Relaxed structures: WNi8

A uniaxial stress strained WNi8 along [100]. Positive strain is tensile. Indices refer to the conventional cell of the ordered crystal (I4/mmm). On the cubic axes of the simpler crystal in which Ni and W aren't told apart, [100] is of the type <110>. The atoms and the rest of the lattice relaxed, so that the only stress is the imposed one.

WNi8 (I4/mmm), relaxed in N12 (VASP):
{"group": "I4/mmm", "cell": {"a": 7.444, "c": 3.54}, "sites": [["Ni", "8h", 0.1672, 0.1672, 0.5], ["Ni", "8i", 0, 0.334, 0], ["W", "2a", 0, 0, 0]]}

WNi8 (I4/mmm), -2.4% uniaxial strain along [100], relaxed in r2SCAN (our DFT code):
{"group": "Immm", "cell": {"a": 3.593, "b": 7.282, "c": 7.448}, "sites": [["Ni", "4g", 0, 0.3347, 0], ["Ni", "4i", 0, 0, 0.3338], ["Ni", "8l", 0, 0.3322, 0.3327], ["W", "2a", 0, 0, 0]]}

WNi8 (I4/mmm), -2.4% uniaxial strain along [100], relaxed in PBEsol (our DFT code):
{"group": "Immm", "cell": {"a": 3.583, "b": 7.264, "c": 7.434}, "sites": [["Ni", "4g", 0, 0.3348, 0], ["Ni", "4i", 0, 0, 0.3338], ["Ni", "8l", 0, 0.3322, 0.3328], ["W", "2a", 0, 0, 0]]}

WNi8 (I4/mmm), -2.4% uniaxial strain along [100], relaxed in N12 (VASP):
{"group": "Immm", "cell": {"a": 3.595, "b": 7.266, "c": 7.44}, "sites": [["Ni", "4g", 0, 0.3347, 0], ["Ni", "4i", 0, 0, 0.3335], ["Ni", "8l", 0, 0.3322, 0.3328], ["W", "2a", 0, 0, 0]]}

WNi8 (I4/mmm), -2.4% uniaxial strain along [100], relaxed in HSE06 (our DFT code):
{"group": "Immm", "cell": {"a": 3.605, "b": 7.261, "c": 7.436}, "sites": [["Ni", "4g", 0, 0.3331, 0], ["Ni", "4i", 0, 0, 0.3319], ["Ni", "8l", 0, 0.3331, 0.3339], ["W", "2a", 0, 0, 0]]}

WNi8 (I4/mmm), -1.2% uniaxial strain along [100], relaxed in r2SCAN (our DFT code):
{"group": "Immm", "cell": {"a": 3.564, "b": 7.371, "c": 7.454}, "sites": [["Ni", "4g", 0, 0.3345, 0], ["Ni", "4i", 0, 0, 0.334], ["Ni", "8l", 0, 0.3325, 0.3328], ["W", "2a", 0, 0, 0]]}

WNi8 (I4/mmm), -1.2% uniaxial strain along [100], relaxed in PBEsol (our DFT code):
{"group": "Immm", "cell": {"a": 3.556, "b": 7.353, "c": 7.438}, "sites": [["Ni", "4g", 0, 0.3345, 0], ["Ni", "4i", 0, 0, 0.334], ["Ni", "8l", 0, 0.3325, 0.3328], ["W", "2a", 0, 0, 0]]}

WNi8 (I4/mmm), -1.2% uniaxial strain along [100], relaxed in N12 (VASP):
{"group": "Immm", "cell": {"a": 3.567, "b": 7.355, "c": 7.442}, "sites": [["Ni", "4g", 0, 0.3344, 0], ["Ni", "4i", 0, 0, 0.3338], ["Ni", "8l", 0, 0.3325, 0.3328], ["W", "2a", 0, 0, 0]]}

WNi8 (I4/mmm), -1.2% uniaxial strain along [100], relaxed in HSE06 (our DFT code):
{"group": "Immm", "cell": {"a": 3.579, "b": 7.35, "c": 7.436}, "sites": [["Ni", "4g", 0, 0.3329, 0], ["Ni", "4i", 0, 0, 0.3323], ["Ni", "8l", 0, 0.3335, 0.3339], ["W", "2a", 0, 0, 0]]}

WNi8 (I4/mmm), +1.2% uniaxial strain along [100], relaxed in r2SCAN (our DFT code):
{"group": "Immm", "cell": {"a": 3.505, "b": 7.467, "c": 7.55}, "sites": [["Ni", "4g", 0, 0.3345, 0], ["Ni", "4i", 0, 0, 0.334], ["Ni", "8l", 0, 0.3328, 0.333], ["W", "2a", 0, 0, 0]]}

WNi8 (I4/mmm), +1.2% uniaxial strain along [100], relaxed in PBEsol (our DFT code):
{"group": "Immm", "cell": {"a": 3.5, "b": 7.447, "c": 7.532}, "sites": [["Ni", "4g", 0, 0.3345, 0], ["Ni", "4i", 0, 0, 0.334], ["Ni", "8l", 0, 0.3327, 0.333], ["W", "2a", 0, 0, 0]]}

WNi8 (I4/mmm), +1.2% uniaxial strain along [100], relaxed in N12 (VASP):
{"group": "Immm", "cell": {"a": 3.511, "b": 7.448, "c": 7.534}, "sites": [["Ni", "4g", 0, 0.3342, 0], ["Ni", "4i", 0, 0, 0.3338], ["Ni", "8l", 0, 0.3328, 0.3331], ["W", "2a", 0, 0, 0]]}

WNi8 (I4/mmm), +1.2% uniaxial strain along [100], relaxed in HSE06 (our DFT code):
{"group": "Immm", "cell": {"a": 3.521, "b": 7.446, "c": 7.529}, "sites": [["Ni", "4g", 0, 0.333, 0], ["Ni", "4i", 0, 0, 0.3324], ["Ni", "8l", 0, 0.3339, 0.3343], ["W", "2a", 0, 0, 0]]}

WNi8 (I4/mmm), +2.4% uniaxial strain along [100], relaxed in r2SCAN (our DFT code):
{"group": "Immm", "cell": {"a": 3.476, "b": 7.473, "c": 7.64}, "sites": [["Ni", "4g", 0, 0.3347, 0], ["Ni", "4i", 0, 0, 0.3339], ["Ni", "8l", 0, 0.3328, 0.3333], ["W", "2a", 0, 0, 0]]}

WNi8 (I4/mmm), +2.4% uniaxial strain along [100], relaxed in PBEsol (our DFT code):
{"group": "Immm", "cell": {"a": 3.472, "b": 7.451, "c": 7.621}, "sites": [["Ni", "4g", 0, 0.3347, 0], ["Ni", "4i", 0, 0, 0.3338], ["Ni", "8l", 0, 0.3327, 0.3332], ["W", "2a", 0, 0, 0]]}

WNi8 (I4/mmm), +2.4% uniaxial strain along [100], relaxed in N12 (VASP):
{"group": "Immm", "cell": {"a": 3.482, "b": 7.451, "c": 7.623}, "sites": [["Ni", "4g", 0, 0.3345, 0], ["Ni", "4i", 0, 0, 0.3335], ["Ni", "8l", 0, 0.3328, 0.3333], ["W", "2a", 0, 0, 0]]}

WNi8 (I4/mmm), +2.4% uniaxial strain along [100], relaxed in HSE06 (our DFT code):
{"group": "Immm", "cell": {"a": 3.488, "b": 7.457, "c": 7.618}, "sites": [["Ni", "4g", 0, 0.3333, 0], ["Ni", "4i", 0, 0, 0.3323], ["Ni", "8l", 0, 0.334, 0.3347], ["W", "2a", 0, 0, 0]]}

WNi8 (I4/mmm), +2.4% uniaxial strain along [100], other dimensions held, relaxed in r2SCAN (our DFT code):
{"group": "Immm", "cell": {"a": 3.535, "b": 7.461, "c": 7.64}, "sites": [["Ni", "4g", 0, 0.3344, 0], ["Ni", "4i", 0, 0, 0.3334], ["Ni", "8l", 0, 0.3329, 0.3336], ["W", "2a", 0, 0, 0]]}

WNi8 (I4/mmm), +2.4% uniaxial strain along [100], other dimensions held, relaxed in PBEsol (our DFT code):
{"group": "Immm", "cell": {"a": 3.528, "b": 7.443, "c": 7.621}, "sites": [["Ni", "4g", 0, 0.3344, 0], ["Ni", "4i", 0, 0, 0.3333], ["Ni", "8l", 0, 0.3329, 0.3335], ["W", "2a", 0, 0, 0]]}

WNi8 (I4/mmm), +2.4% uniaxial strain along [100], other dimensions held, relaxed in N12 (VASP):
{"group": "Immm", "cell": {"a": 3.54, "b": 7.444, "c": 7.623}, "sites": [["Ni", "4g", 0, 0.3341, 0], ["Ni", "4i", 0, 0, 0.333], ["Ni", "8l", 0, 0.333, 0.3337], ["W", "2a", 0, 0, 0]]}

WNi8 (I4/mmm), +2.4% uniaxial strain along [100], other dimensions held, relaxed in HSE06 (our DFT code):
{"group": "Immm", "cell": {"a": 3.551, "b": 7.439, "c": 7.618}, "sites": [["Ni", "4g", 0, 0.3327, 0], ["Ni", "4i", 0, 0, 0.3315], ["Ni", "8l", 0, 0.3341, 0.3349], ["W", "2a", 0, 0, 0]]}
